Relaxed structures: Pnnm NiSb2(010) on R-3m Sb2Te3(0001)

4 cells of NiSb2(010) on 5 of Sb2Te3(0001), with [001] along [10-10]; the film is strained by +3.5% and −3.6% in the plane and +0.1% along its normal. The learned potential PET-MAD placed the film on the substrate, for up to three pairs of terminations. DFT then relaxed up to 6 Å on each side of the interface, with the rest of the substrate held and the rest of the film rigid, and the same atoms of each slab alone.

The interface (16 Ni, 62 Sb and 45 Te atoms), relaxed in r2SCAN+rVV10:
123
Lattice="0 7.4168 0 -10.7052 -3.7084 0 0 0 56" pbc="T T F"
Te -8.559 0 7.021
Te -4.277 0 7.021
Te -10.701 3.709 7.021
Te -6.418 3.709 7.021
Te -2.136 3.709 7.021
Sb -8.56 -2.469 8.712
Sb -10.701 1.239 8.712
Sb -6.419 1.239 8.712
Sb -2.137 1.239 8.712
Sb -4.278 4.948 8.712
Te -10.703 -1.234 10.684
Te -6.421 -1.234 10.684
Te -8.562 2.474 10.684
Te -4.28 2.474 10.684
Te -2.139 6.183 10.684
Sb -8.564 0 12.652
Sb -4.282 0 12.652
Sb 0 0 12.652
Sb -6.423 3.708 12.652
Sb -2.141 3.708 12.652
Te -8.564 -2.472 14.353
Te -6.423 1.236 14.353
Te -2.141 1.236 14.353
Te -4.282 4.944 14.353
Te 0 4.944 14.353
Te -6.423 -1.236 17.382
Te -8.564 2.472 17.382
Te -4.282 2.472 17.382
Te 0 2.472 17.382
Te -2.141 6.181 17.382
Sb -8.564 0 19.083
Sb -4.282 0 19.083
Sb 0 0 19.083
Sb -6.423 3.708 19.083
Sb -2.141 3.708 19.083
Te -8.564 -2.472 21.057
Te -6.423 1.236 21.057
Te -2.141 1.236 21.057
Te -4.282 4.944 21.057
Te 0 4.944 21.057
Sb -6.423 -1.236 23.031
Sb -8.564 2.472 23.031
Sb -4.282 2.472 23.031
Sb 0 2.472 23.031
Sb -2.141 6.181 23.031
Te -8.564 0 24.732
Te -4.282 0 24.732
Te 0 0 24.732
Te -6.423 3.708 24.732
Te -2.141 3.708 24.732
Te -8.564 -2.472 27.761
Te -6.423 1.236 27.761
Te -2.141 1.236 27.761
Te -4.282 4.944 27.761
Te 0 4.944 27.761
Sb -6.423 -1.236 29.462
Sb -8.564 2.472 29.462
Sb -4.282 2.472 29.462
Sb 0 2.472 29.462
Sb -2.141 6.181 29.462
Te -8.567 -0.011 31.398
Te -4.258 -0.014 31.415
Te -2.146 3.701 31.438
Te -6.423 3.706 31.47
Te -0.003 7.414 31.471
Sb -6.394 1.181 33.377
Sb -2.116 1.22 33.447
Sb -4.333 4.905 33.435
Sb -0.009 4.867 33.37
Sb -8.575 -2.469 33.46
Te -8.525 2.433 35.053
Te -4.343 2.44 35.128
Te -2.08 6.142 35.118
Te -6.422 -1.252 35.197
Te -0.028 2.447 35.198
Sb -8.231 0.349 37.734
Sb -2.815 4.083 37.749
Sb -2.88 0.326 37.813
Sb -8.2 4.073 37.82
Ni -9.548 -1.493 38.826
Ni -4.183 2.225 38.825
Ni -4.177 5.895 38.85
Ni -9.527 2.21 38.865
Sb -5.826 0.344 39.42
Sb -0.457 4.072 39.448
Sb -0.456 0.342 39.457
Sb -5.795 4.06 39.469
Sb -8.294 -1.52 40.948
Sb -2.937 2.196 40.947
Sb -8.298 2.196 40.987
Sb -2.951 5.9 40.981
Ni -6.799 0.34 41.831
Ni -1.448 0.346 41.843
Ni -1.447 4.05 41.843
Ni -6.795 4.053 41.851
Sb -10.608 -1.503 42.688
Sb -5.264 -1.5 42.706
Sb -10.617 2.204 42.707
Sb -5.252 2.2 42.686
Sb -7.947 0.346 44.09
Sb -2.595 0.346 44.09
Sb -7.947 4.055 44.09
Sb -2.595 4.055 44.09
Ni -9.473 -1.509 44.956
Ni -9.473 2.2 44.956
Ni -4.121 2.2 44.956
Ni -4.121 5.908 44.956
Sb -5.631 0.345 45.794
Sb -0.279 0.345 45.794
Sb -5.631 4.054 45.794
Sb -0.279 4.054 45.794
Sb -8.507 -1.513 47.398
Sb -8.507 2.196 47.398
Sb -3.154 2.196 47.398
Sb -3.154 5.904 47.398
Ni -6.849 0.341 47.906
Ni -1.496 0.341 47.906
Ni -6.849 4.049 47.906
Ni -1.496 4.049 47.906
Sb -5.574 -1.513 49.032
Sb -5.574 2.196 49.032
Sb -0.222 2.196 49.032
Sb -0.222 5.904 49.032

The strained slab of Pnnm NiSb2(010) alone (16 Ni and 32 Sb atoms), relaxed in r2SCAN+rVV10:
48
Lattice="0 7.4168 0 -10.7052 -3.7084 0 0 0 25.6" pbc="T T F"
Sb -8.237 0.322 7.138
Sb -2.884 0.322 7.137
Sb -8.237 4.031 7.138
Sb -2.884 4.031 7.137
Ni -9.559 -1.524 8.251
Ni -9.559 2.185 8.251
Ni -4.206 2.185 8.251
Ni -4.206 5.893 8.251
Sb -5.865 0.339 8.831
Sb -0.513 0.339 8.831
Sb -5.865 4.047 8.831
Sb -0.513 4.047 8.831
Sb -8.286 -1.518 10.352
Sb -8.286 2.191 10.352
Sb -2.933 2.191 10.352
Sb -2.933 5.899 10.352
Ni -6.801 0.339 11.249
Ni -1.449 0.339 11.249
Ni -6.801 4.048 11.249
Ni -1.449 4.048 11.249
Sb -10.606 -1.509 12.097
Sb -5.254 -1.509 12.097
Sb -10.606 2.2 12.097
Sb -5.254 2.2 12.097
Sb -7.949 0.342 13.493
Sb -2.596 0.342 13.493
Sb -7.949 4.051 13.493
Sb -2.596 4.051 13.493
Ni -9.475 -1.512 14.36
Ni -9.475 2.196 14.36
Ni -4.122 2.196 14.36
Ni -4.122 5.905 14.36
Sb -5.633 0.342 15.198
Sb -0.28 0.342 15.198
Sb -5.633 4.05 15.198
Sb -0.28 4.05 15.198
Sb -8.509 -1.516 16.802
Sb -8.509 2.192 16.802
Sb -3.156 2.192 16.802
Sb -3.156 5.9 16.802
Ni -6.851 0.337 17.31
Ni -1.498 0.337 17.31
Ni -6.851 4.046 17.31
Ni -1.498 4.046 17.31
Sb -5.576 -1.516 18.436
Sb -5.576 2.192 18.436
Sb -0.223 2.192 18.436
Sb -0.223 5.901 18.436
